Relaxed structures from a DFT study of the gas-phase ligand exchange WCl5 + AlI3 → WCl4I + AlClI2

They can include metastable forms and fragments. Learned potentials proposed many of the starting structures.

A free molecule (4 Cl, 1 I and 1 W atoms, doublet), relaxed in ωB97X-D3(BJ):
6
pbc="F F F"
W -0.071 0.073 0.001
Cl -0.779 -0.6 -2.081
Cl 0.551 2.039 -0.845
Cl -2.051 -0.487 0.86
Cl 0.647 0.737 2.081
I 1.702 -1.763 -0.016

The products' complex (1 Al, 5 Cl, 3 I and 1 W atoms, doublet), relaxed in ωB97X-D3(BJ):
10
pbc="F F F"
W 0.912 0.759 0.715
Cl 2.054 0.549 -1.213
Cl 2.633 0.216 2.052
Cl 0.409 -1.713 0.3
Cl -1.062 1.087 -0.819
Cl -0.676 0.516 2.291
Al -1.295 -1.135 -1.017
I -3.393 -1.798 0.04
I -0.789 -1.769 -3.319
I 1.208 3.288 0.97

An intermediate (1 Al, 5 Cl, 3 I and 1 W atoms, doublet), relaxed in ωB97X-D3(BJ):
10
pbc="F F F"
W 1.259 0.704 0.034
Cl 2.721 1.55 -1.447
Cl 2.475 1.314 1.834
Cl -0.468 -0.281 1.602
Cl -0.109 2.493 0.076
Cl 2.023 -1.412 -0.032
Al -1.803 -1.005 -0.04
I -0.415 -0.156 -2.049
I -3.902 0.241 0.061
I -1.781 -3.448 -0.04

An intermediate (1 Al, 5 Cl, 3 I and 1 W atoms, doublet), relaxed in ωB97X-D3(BJ):
10
pbc="F F F"
W 1.101 0.933 -0.03
Cl -0.152 1.942 -1.606
Cl 1.823 -0.511 1.538
Cl 3.062 1.139 -1.106
Cl -1.136 0.593 1.107
Cl 1.405 2.785 1.223
Al -1.585 -1.323 0.044
I -3.568 -1.001 -1.345
I -1.457 -3.159 1.652
I 0.506 -1.398 -1.477
